Relaxed surfaces of TiWC2 (P63/mmc)

Miller indices refer to the conventional cell with roughly a = 3.0 Å, c = 10.4 Å. A slab's termination, or an adsorbate's site, needn't be the most stable one. Unless it was free, the lattice is the bulk crystal's, which may come from another functional.

A (10-10) slab (16 C, 8 Ti and 8 W atoms), relaxed in r2SCAN:
32
Lattice="3.0127 0 0 0 10.2872 0 0 0 26.0459" pbc="T T F"
W 1.506 7.715 7.634
C 0 6.369 8.226
C 0 9.062 8.226
Ti 1.506 5.168 9.191
Ti 1.506 10.263 9.191
C 0 1.267 9.936
C 0 3.876 9.936
W 0 7.715 10.026
W 1.506 2.572 10.77
C 1.506 6.402 10.864
C 1.506 9.029 10.864
Ti 0 0.016 11.74
Ti 0 5.128 11.74
C 1.506 1.266 12.561
C 1.506 3.877 12.561
W 1.506 7.715 12.627
W 0 2.572 13.419
C 0 6.41 13.485
C 0 9.021 13.485
Ti 1.506 5.159 14.306
Ti 1.506 10.272 14.306
C 0 1.258 15.182
C 0 3.885 15.182
W 0 7.715 15.275
W 1.506 2.572 16.02
C 1.506 6.411 16.109
C 1.506 9.02 16.109
Ti 0 0.024 16.855
Ti 0 5.119 16.855
C 1.506 1.225 17.82
C 1.506 3.918 17.82
W 0 2.572 18.411

A (10-11) slab (20 C, 10 Ti and 10 W atoms), relaxed in r2SCAN with the first 16 atoms held:
40
Lattice="3.0127 0 0 1.5063 10.6129 0 0 0 28.3287" pbc="T T F"
C 3.013 4.504 11.787
C 1.506 9.703 12.208
Ti 1.506 3.062 12.318
C 3.013 7.033 12.428
C 3.013 1.619 12.849
W 1.506 0.141 13.372
Ti 1.506 8.047 13.583
W 3.013 5.341 13.793
C 1.506 3.862 14.316
C 3.013 9.062 14.737
Ti 3.013 2.42 14.847
C 1.506 6.391 14.957
C 1.506 0.978 15.378
W 1.506 10.113 15.901
Ti 3.013 7.406 16.112
W 1.506 4.699 16.322
C 3.013 8.042 7.568
Ti 1.506 9.182 8.556
W 3.013 6.663 8.885
C 1.506 5.135 9.156
C 3.013 10.34 9.613
Ti 3.013 3.755 9.824
C 1.506 7.692 9.989
C 1.506 2.277 10.263
W 3.013 0.806 10.75
Ti 3.013 8.727 11.092
W 1.506 5.977 11.315
C 3.013 3.186 16.845
Ti 1.506 1.727 17.329
C 1.506 8.4 17.299
C 3.013 5.742 17.533
C 3.013 0.336 17.921
W 3.013 9.477 18.428
W 3.013 3.921 18.715
Ti 1.506 6.785 18.678
C 1.506 2.669 19.383
Ti 3.013 1.147 19.822
C 3.013 7.753 19.857
C 3.013 10.388 20.494
W 1.506 8.938 20.748

A (10-12) slab (20 C, 10 Ti and 10 W atoms), relaxed in r2SCAN:
40
Lattice="3.0127 0 0 0 11.535 0 0 0 26.7451" pbc="T T F"
C 0 6.922 7.462
C 1.506 3.733 8.42
W 0 5.306 8.478
Ti 1.506 7.853 8.587
Ti 0 2.304 8.773
C 1.506 0.631 8.869
W 0 10.829 9.245
C 1.506 6.082 9.759
C 0 8.76 9.942
W 1.506 4.098 10.713
C 0 2.567 10.841
Ti 0 6.871 11.035
Ti 1.506 1.093 11.097
C 0 11.08 11.242
W 1.506 9.482 11.389
C 0 4.896 12.049
C 1.506 7.563 12.383
W 0 2.938 13.003
C 1.506 1.388 13.193
Ti 1.506 5.634 13.373
Ti 0 11.401 13.373
C 1.506 9.879 13.553
W 0 8.329 13.742
C 1.506 3.704 14.362
C 0 6.371 14.696
W 1.506 1.786 15.356
C 0 0.187 15.503
Ti 1.506 10.174 15.648
Ti 0 4.396 15.71
C 0 8.7 15.904
W 1.506 7.169 16.032
C 0 2.507 16.803
C 1.506 5.186 16.986
W 0 0.438 17.5
C 1.506 10.636 17.877
Ti 0 8.963 17.973
Ti 1.506 3.414 18.158
W 0 5.961 18.267
C 1.506 7.534 18.325
C 0 4.345 19.283

A (10-13) slab (40 C, 20 Ti and 20 W atoms), relaxed in r2SCAN:
80
Lattice="6.0254 0 0 1.5063 12.9264 0 0 0 25.1218" pbc="T T F"
Ti 1.507 12.871 7.566
C 4.52 10.533 7.992
C 1.509 10.864 8.009
C 3.012 4.044 8.235
C 6.027 4.108 8.308
W 1.472 2.695 8.429
W 4.552 2.697 8.428
C 6.044 7.248 8.388
C 2.994 7.253 8.39
Ti 1.51 5.76 8.482
Ti 4.517 5.767 8.472
C 1.505 0.516 8.738
C 4.52 0.517 8.737
W 1.51 8.818 8.687
W 4.519 8.799 8.717
Ti 5.977 11.341 9.349
Ti 3.061 11.344 9.353
C 2.997 9.278 10.111
C 6.041 9.275 10.108
W 3.013 0.956 10.242
W 6.025 1.001 10.312
C 1.504 2.588 10.425
C 4.523 2.589 10.424
Ti 3.014 4.141 10.55
C 4.518 5.641 10.543
Ti 6.024 4.15 10.559
C 1.508 5.641 10.552
W 3.01 7.173 10.677
W 6.028 7.174 10.679
C 1.506 11.837 10.887
C 4.52 11.833 10.87
Ti 1.507 9.804 11.512
Ti 4.518 9.769 11.52
C 1.505 7.698 12.153
C 4.52 7.695 12.154
C 3.013 0.975 12.446
W 3.013 12.339 12.374
W 6.026 12.336 12.373
C 6.026 0.971 12.483
Ti 1.506 2.514 12.561
Ti 4.519 2.514 12.561
C 3.013 4.056 12.639
C 6.025 4.053 12.676
W 1.506 5.615 12.747
W 4.519 5.617 12.749
C 3.014 10.256 12.969
C 6.024 10.259 12.968
Ti 3.012 8.15 13.61
Ti 6.026 8.185 13.602
C 3.013 6.116 14.234
C 6.025 6.121 14.252
W 1.509 10.781 14.445
W 4.516 10.779 14.443
Ti 3.014 0.878 14.563
Ti 6.024 0.887 14.572
C 3.011 12.312 14.57
C 6.027 12.313 14.579
C 1.509 2.439 14.697
C 4.515 2.438 14.698
W 3.013 4.026 14.81
W 6.025 4.071 14.88
C 1.522 8.676 15.011
C 4.503 8.679 15.014
Ti 1.458 6.61 15.769
Ti 4.567 6.613 15.773
C 1.507 4.511 16.383
C 4.518 4.51 16.385
W 3.009 9.135 16.435
W 6.025 9.155 16.405
Ti 3.009 12.194 16.64
Ti 6.027 12.186 16.65
W 1.541 2.332 16.693
W 4.486 2.33 16.694
C 1.525 10.7 16.732
C 4.5 10.706 16.733
C 3.011 0.919 16.814
C 6.026 0.983 16.887
C 3.01 7.09 17.113
C 6.024 7.421 17.13
Ti 3.012 5.083 17.556

A (20-21) slab (32 C, 16 Ti and 16 W atoms), relaxed in r2SCAN with the first 28 atoms held:
64
Lattice="3.0127 0 0 1.5063 20.7392 0 0 0 26.8705" pbc="T T F"
W 3.013 17.422 11.252
Ti 3.013 4.446 11.36
W 1.506 12.21 11.468
C 1.506 0.491 11.735
Ti 3.013 9.549 12.007
C 1.506 16.018 11.951
C 1.506 3.08 12.064
C 1.506 18.607 12.279
W 1.506 6.888 12.547
Ti 3.013 14.652 12.655
W 3.013 1.676 12.762
C 1.506 10.697 13.03
C 3.013 5.485 13.245
Ti 3.013 19.755 13.302
C 1.506 13.285 13.358
C 3.013 8.073 13.574
W 1.506 17.094 13.841
Ti 1.506 4.118 13.949
W 3.013 11.882 14.057
C 3.013 0.163 14.324
C 3.013 15.69 14.539
Ti 1.506 9.221 14.596
C 3.013 2.751 14.652
C 3.013 18.278 14.868
W 3.013 6.56 15.135
Ti 1.506 14.324 15.243
W 1.506 1.348 15.351
C 3.013 10.369 15.618
W 1.506 7.488 7.621
C 3.013 6.063 8.027
C 3.013 8.77 8.364
Ti 1.506 4.759 8.843
W 1.506 17.689 8.89
C 3.013 16.281 9.314
C 3.013 3.291 9.458
Ti 1.506 9.847 9.486
C 3.013 18.965 9.64
W 3.013 7.196 9.969
Ti 1.506 14.982 10.146
W 1.506 2.129 10.286
C 3.013 11.025 10.427
C 1.506 5.789 10.637
Ti 1.506 20.056 10.702
C 3.013 13.608 10.762
C 1.506 8.404 10.971
C 1.506 5.15 15.841
Ti 1.506 19.398 15.855
C 3.013 12.97 15.96
C 1.506 7.743 16.17
Ti 3.013 3.74 16.497
W 3.013 16.781 16.51
W 1.506 11.559 16.623
C 3.013 20.547 16.845
Ti 3.013 8.917 17.11
C 1.506 15.372 17.175
C 1.506 2.461 17.353
C 1.506 17.97 17.517
W 3.013 0.967 17.814
Ti 3.013 13.998 17.767
C 1.506 9.986 18.229
Ti 3.013 19.248 18.438
C 1.506 12.672 18.574
W 3.013 11.254 18.982
C 1.506 20.486 19.287

A (20-23) slab (36 C, 18 Ti and 18 W atoms), relaxed in r2SCAN with the first 27 atoms held:
72
Lattice="3.0127 0 0 1.5063 22.013 0 0 0 27.0786" pbc="T T F"
C 3.013 14.988 11.377
Ti 1.506 13.495 11.739
C 3.013 12.001 12.101
W 1.506 5.047 12.247
Ti 3.013 7.76 12.349
C 3.013 17.427 12.305
C 1.506 20.105 12.393
W 1.506 10.472 12.45
C 3.013 3.518 12.596
Ti 1.506 2.024 12.958
C 3.013 0.531 13.321
C 3.013 5.957 13.524
W 3.013 15.589 13.466
C 1.506 8.635 13.612
Ti 1.506 18.302 13.568
W 3.013 21.015 13.67
C 1.506 14.061 13.815
Ti 3.013 12.567 14.178
C 1.506 11.073 14.54
W 3.013 4.119 14.686
C 1.506 16.499 14.743
Ti 1.506 6.832 14.787
C 3.013 19.177 14.831
W 3.013 9.545 14.889
C 1.506 2.59 15.035
Ti 3.013 1.097 15.397
C 3.013 21.616 15.759
W 1.506 6.751 7.572
C 3.013 18.952 7.552
C 3.013 5.28 7.657
Ti 1.506 3.843 8.168
C 3.013 2.274 8.426
C 3.013 7.831 8.587
Ti 1.506 19.992 8.583
W 3.013 17.449 8.729
C 1.506 15.88 8.834
W 1.506 0.957 8.938
Ti 3.013 14.493 9.344
C 1.506 12.833 9.601
W 3.013 5.956 9.81
C 3.013 21.021 9.848
Ti 1.506 8.666 9.864
C 1.506 18.356 9.924
C 1.506 4.433 10.149
W 3.013 11.542 10.127
Ti 3.013 2.974 10.57
C 1.506 1.46 10.884
C 1.506 6.904 11.052
C 3.013 9.579 11.117
W 1.506 16.489 11.076
Ti 3.013 19.278 11.12
W 1.506 21.901 11.209
C 1.506 5.01 16.048
C 3.013 7.685 16.008
W 1.506 14.634 16.003
Ti 3.013 17.344 15.964
W 1.506 20.112 16.062
C 3.013 13.114 16.3
Ti 1.506 11.591 16.576
W 1.506 3.047 17.005
C 3.013 10.15 17.087
W 1.506 8.59 17.203
C 1.506 18.254 17.181
Ti 3.013 6.044 17.33
C 3.013 15.572 17.254
C 3.013 1.76 17.533
Ti 1.506 0.094 17.795
C 1.506 20.717 18.309
C 1.506 7.059 18.362
Ti 1.506 16.601 18.428
W 3.013 19.142 18.4
C 3.013 17.627 19.543
